Relaxed structures: Pt8In2P

In Pt8In2P, one In atom in 6 was replaced by Ga, Ge or Sn. All runs used one cell of 33 atoms, in which the atoms and the lattice relaxed.

Pt8In2P (Cmmm), relaxed in r2SCAN:
{"group": "Cmmm", "cell": {"a": 5.615, "b": 5.617, "c": 11.099}, "sites": [["In", "4l", 0, 0.5, 0.316], ["P", "2a", 0, 0, 0], ["Pt", "4f", 0.25, 0.25, 0.5], ["Pt", "4k", 0, 0, 0.317], ["Pt", "8m", 0.25, 0.25, 0.1282]]}

Pt8In2P (Cmmm), relaxed in PBEsol:
{"group": "Cmmm", "cell": {"a": 5.592, "b": 5.594, "c": 11.023}, "sites": [["In", "4l", 0, 0.5, 0.316], ["P", "2a", 0, 0, 0], ["Pt", "4f", 0.25, 0.25, 0.5], ["Pt", "4k", 0, 0, 0.3171], ["Pt", "8m", 0.25, 0.25, 0.1283]]}

Pt8In2P (Cmmm), relaxed in r2SCAN+D3(BJ)-ATM:
{"group": "Cmmm", "cell": {"a": 5.602, "b": 5.603, "c": 11.071}, "sites": [["In", "4l", 0, 0.5, 0.3161], ["P", "2a", 0, 0, 0], ["Pt", "4f", 0.25, 0.25, 0.5], ["Pt", "4k", 0, 0, 0.3169], ["Pt", "8m", 0.25, 0.25, 0.1282]]}

Ga substituting for In in Pt8In2P (Cmmm), 1 in 6, relaxed in r2SCAN:
{"group": "Cmm2", "cell": {"a": 5.603, "b": 16.789, "c": 11.065}, "sites": [["Ga", "2b", 0, 0.5, 0.32], ["In", "2b", 0, 0.5, 0.6845], ["In", "4e", 0, 0.1663, 0.6825], ["In", "4e", 0, 0.1683, 0.3157], ["P", "2a", 0, 0, 0.0009], ["P", "4e", 0, 0.3336, 0.001], ["Pt", "2a", 0, 0, 0.3162], ["Pt", "2a", 0, 0, 0.6823], ["Pt", "4c", 0.25, 0.25, 0.1292], ["Pt", "4c", 0.25, 0.25, 0.4984], ["Pt", "4c", 0.25, 0.25, 0.8717], ["Pt", "4e", 0, 0.3337, 0.6821], ["Pt", "4e", 0, 0.3381, 0.3166], ["Pt", "8f", 0.2482, 0.4178, 0.1308], ["Pt", "8f", 0.2487, 0.4179, 0.4971], ["Pt", "8f", 0.2498, 0.0834, 0.8726]]}

Ga substituting for In in Pt8In2P (Cmmm), 1 in 6, relaxed in PBEsol:
{"group": "Cmm2", "cell": {"a": 5.58, "b": 16.724, "c": 10.987}, "sites": [["Ga", "2b", 0, 0.5, 0.3193], ["In", "2b", 0, 0.5, 0.6845], ["In", "4e", 0, 0.1663, 0.6826], ["In", "4e", 0, 0.1682, 0.3158], ["P", "2a", 0, 0, 0.001], ["P", "4e", 0, 0.3336, 0.0009], ["Pt", "2a", 0, 0, 0.3163], ["Pt", "2a", 0, 0, 0.6822], ["Pt", "4c", 0.25, 0.25, 0.1292], ["Pt", "4c", 0.25, 0.25, 0.4986], ["Pt", "4c", 0.25, 0.25, 0.8715], ["Pt", "4e", 0, 0.3337, 0.682], ["Pt", "4e", 0, 0.3376, 0.3167], ["Pt", "8f", 0.2481, 0.4178, 0.1309], ["Pt", "8f", 0.2486, 0.4179, 0.4971], ["Pt", "8f", 0.2498, 0.0834, 0.8724]]}

Ga substituting for In in Pt8In2P (Cmmm), 1 in 6, relaxed in r2SCAN+D3(BJ)-ATM:
{"group": "Cmm2", "cell": {"a": 5.589, "b": 16.752, "c": 11.036}, "sites": [["Ga", "2b", 0, 0.5, 0.3198], ["In", "2b", 0, 0.5, 0.6845], ["In", "4e", 0, 0.1663, 0.6825], ["In", "4e", 0, 0.1683, 0.3157], ["P", "2a", 0, 0, 0.0009], ["P", "4e", 0, 0.3336, 0.001], ["Pt", "2a", 0, 0, 0.3161], ["Pt", "2a", 0, 0, 0.6824], ["Pt", "4c", 0.25, 0.25, 0.1292], ["Pt", "4c", 0.25, 0.25, 0.4985], ["Pt", "4c", 0.25, 0.25, 0.8717], ["Pt", "4e", 0, 0.3337, 0.6822], ["Pt", "4e", 0, 0.338, 0.3166], ["Pt", "8f", 0.2482, 0.4178, 0.1308], ["Pt", "8f", 0.2487, 0.4179, 0.4971], ["Pt", "8f", 0.2498, 0.0834, 0.8725]]}

Ge substituting for In in Pt8In2P (Cmmm), 1 in 6, relaxed in r2SCAN:
{"group": "Cmm2", "cell": {"a": 5.601, "b": 16.769, "c": 11.118}, "sites": [["Ge", "2b", 0, 0.5, 0.3412], ["In", "2b", 0, 0.5, 0.6848], ["In", "4e", 0, 0.1675, 0.6842], ["In", "4e", 0, 0.169, 0.3145], ["P", "2a", 0, 0, 0.9988], ["P", "4e", 0, 0.3339, 0.0008], ["Pt", "2a", 0, 0, 0.3134], ["Pt", "2a", 0, 0, 0.6824], ["Pt", "4c", 0.25, 0.25, 0.1293], ["Pt", "4c", 0.25, 0.25, 0.4968], ["Pt", "4c", 0.25, 0.25, 0.8723], ["Pt", "4e", 0, 0.3334, 0.6818], ["Pt", "4e", 0, 0.3407, 0.3146], ["Pt", "8f", 0.2481, 0.0832, 0.4989], ["Pt", "8f", 0.2498, 0.4174, 0.1276], ["Pt", "8f", 0.25, 0.0835, 0.8711]]}

Ge substituting for In in Pt8In2P (Cmmm), 1 in 6, relaxed in PBEsol:
{"group": "Cmm2", "cell": {"a": 5.579, "b": 16.716, "c": 11.02}, "sites": [["Ge", "2b", 0, 0.5, 0.3316], ["In", "2b", 0, 0.5, 0.6845], ["In", "4e", 0, 0.1672, 0.6838], ["In", "4e", 0, 0.1686, 0.3152], ["P", "2a", 0, 0, 0.9995], ["P", "4e", 0, 0.3338, 0.0006], ["Pt", "2a", 0, 0, 0.3147], ["Pt", "2a", 0, 0, 0.6823], ["Pt", "4c", 0.25, 0.25, 0.1293], ["Pt", "4c", 0.25, 0.25, 0.4976], ["Pt", "4c", 0.25, 0.25, 0.8719], ["Pt", "4e", 0, 0.3336, 0.6819], ["Pt", "4e", 0, 0.339, 0.3155], ["Pt", "8f", 0.2493, 0.0829, 0.4984], ["Pt", "8f", 0.2493, 0.4175, 0.129], ["Pt", "8f", 0.2499, 0.0834, 0.8714]]}

Ge substituting for In in Pt8In2P (Cmmm), 1 in 6, relaxed in r2SCAN+D3(BJ)-ATM:
{"group": "Cmm2", "cell": {"a": 5.586, "b": 16.728, "c": 11.091}, "sites": [["Ge", "2b", 0, 0.5, 0.3392], ["In", "2b", 0, 0.5, 0.6848], ["In", "4e", 0, 0.1674, 0.6841], ["In", "4e", 0, 0.1689, 0.3146], ["P", "2a", 0, 0, 0.999], ["P", "4e", 0, 0.3339, 0.0008], ["Pt", "2a", 0, 0, 0.3135], ["Pt", "2a", 0, 0, 0.6825], ["Pt", "4c", 0.25, 0.25, 0.1293], ["Pt", "4c", 0.25, 0.25, 0.4969], ["Pt", "4c", 0.25, 0.25, 0.8723], ["Pt", "4e", 0, 0.3335, 0.682], ["Pt", "4e", 0, 0.3405, 0.3146], ["Pt", "8f", 0.2483, 0.0831, 0.4988], ["Pt", "8f", 0.2497, 0.4175, 0.1279], ["Pt", "8f", 0.25, 0.0835, 0.8712]]}

Sn substituting for In in Pt8In2P (Cmmm), 1 in 6, relaxed in r2SCAN:
{"group": "Cmm2", "cell": {"a": 5.619, "b": 16.853, "c": 11.099}, "sites": [["In", "2b", 0, 0.5, 0.6844], ["In", "4e", 0, 0.1669, 0.6842], ["In", "4e", 0, 0.1675, 0.3162], ["P", "2a", 0, 0, 0.9991], ["P", "4e", 0, 0.3332, 0.9999], ["Pt", "2a", 0, 0, 0.3163], ["Pt", "2a", 0, 0, 0.6832], ["Pt", "4c", 0.25, 0.25, 0.1284], ["Pt", "4c", 0.25, 0.25, 0.4997], ["Pt", "4c", 0.25, 0.25, 0.8716], ["Pt", "4e", 0, 0.3335, 0.6829], ["Pt", "4e", 0, 0.3344, 0.3164], ["Pt", "8f", 0.2494, 0.0834, 0.5], ["Pt", "8f", 0.2499, 0.0832, 0.1283], ["Pt", "8f", 0.25, 0.4166, 0.8717], ["Sn", "2b", 0, 0.5, 0.3182]]}

Sn substituting for In in Pt8In2P (Cmmm), 1 in 6, relaxed in PBEsol:
{"group": "Cmm2", "cell": {"a": 5.595, "b": 16.785, "c": 11.026}, "sites": [["In", "2b", 0, 0.5, 0.6843], ["In", "4e", 0, 0.167, 0.6843], ["In", "4e", 0, 0.1674, 0.3162], ["P", "2a", 0, 0, 0.9991], ["P", "4e", 0, 0.3332, 0.9998], ["Pt", "2a", 0, 0, 0.3164], ["Pt", "2a", 0, 0, 0.6832], ["Pt", "4c", 0.25, 0.25, 0.1285], ["Pt", "4c", 0.25, 0.25, 0.4998], ["Pt", "4c", 0.25, 0.25, 0.8716], ["Pt", "4e", 0, 0.3335, 0.683], ["Pt", "4e", 0, 0.3342, 0.3165], ["Pt", "8f", 0.2495, 0.0834, 0.5], ["Pt", "8f", 0.2499, 0.0832, 0.1283], ["Pt", "8f", 0.25, 0.4166, 0.8715], ["Sn", "2b", 0, 0.5, 0.318]]}

Sn substituting for In in Pt8In2P (Cmmm), 1 in 6, relaxed in r2SCAN+D3(BJ)-ATM:
{"group": "Cmm2", "cell": {"a": 5.604, "b": 16.809, "c": 11.077}, "sites": [["In", "2b", 0, 0.5, 0.6845], ["In", "4e", 0, 0.1669, 0.6842], ["In", "4e", 0, 0.1675, 0.3162], ["P", "2a", 0, 0, 0.9991], ["P", "4e", 0, 0.3332, 0.9999], ["Pt", "2a", 0, 0, 0.3161], ["Pt", "2a", 0, 0, 0.6834], ["Pt", "4c", 0.25, 0.25, 0.1284], ["Pt", "4c", 0.25, 0.25, 0.4997], ["Pt", "4c", 0.25, 0.25, 0.8717], ["Pt", "4e", 0, 0.3335, 0.6831], ["Pt", "4e", 0, 0.3344, 0.3163], ["Pt", "8f", 0.2494, 0.0834, 0.5], ["Pt", "8f", 0.2499, 0.0832, 0.1283], ["Pt", "8f", 0.25, 0.0834, 0.8717], ["Sn", "2b", 0, 0.5, 0.3181]]}
